Relaxed crystal structures

KH2PO4 (Fdd2), relaxed in PBE:
{"group": "Fdd2", "cell": {"a": 10.845, "b": 10.738, "c": 7.084}, "sites": [["K", "8a", 0, 0, 0], ["H", "16b", 0.039, 0.1816, 0.6153], ["P", "8a", 0, 0, 0.4797], ["O", "16b", 0.0306, 0.3856, 0.1169], ["O", "16b", 0.1152, 0.0309, 0.3647]]}

BPO3F2 (Cc), relaxed in PBE:
{"group": "Cc", "cell": {"a": 5.478, "b": 7.977, "c": 8.727, "beta": 110.02}, "sites": [["P", "4a", -0.2245, -0.0564, -0.153], ["B", "4a", -0.0826, -0.1924, 0.162], ["O", "4a", -0.0514, -0.1191, 0.0137], ["O", "4a", -0.0551, 0.0566, -0.2159], ["O", "4a", 0.1457, -0.3062, 0.2255], ["F", "4a", -0.4451, 0.0503, -0.1276], ["F", "4a", -0.3145, -0.2752, 0.1294]]}

BePO2F3 (I212121), relaxed in PBE:
{"group": "I2_12_12_1", "cell": {"a": 5.051, "b": 9.307, "c": 10.41}, "sites": [["Be", "4c", 0, 0.25, 0.0875], ["P", "4a", -0.1175, 0, 0.25], ["F", "4b", 0.25, 0.2684, 0], ["O", "8d", 0.039, 0.108, 0.1758], ["F", "8d", -0.3154, 0.0785, 0.341]]}

SiP2O7 (P63/mmc), relaxed in PBE:
{"group": "P6_3/mmc", "cell": {"a": 4.998, "c": 12.103}, "sites": [["Si", "2a", 0, 0, 0], ["P", "4f", "1/3", "2/3", 0.1196], ["O", "2c", "1/3", "2/3", 0.25], ["O", "12k", 0.1642, 0.3284, 0.0871]]}
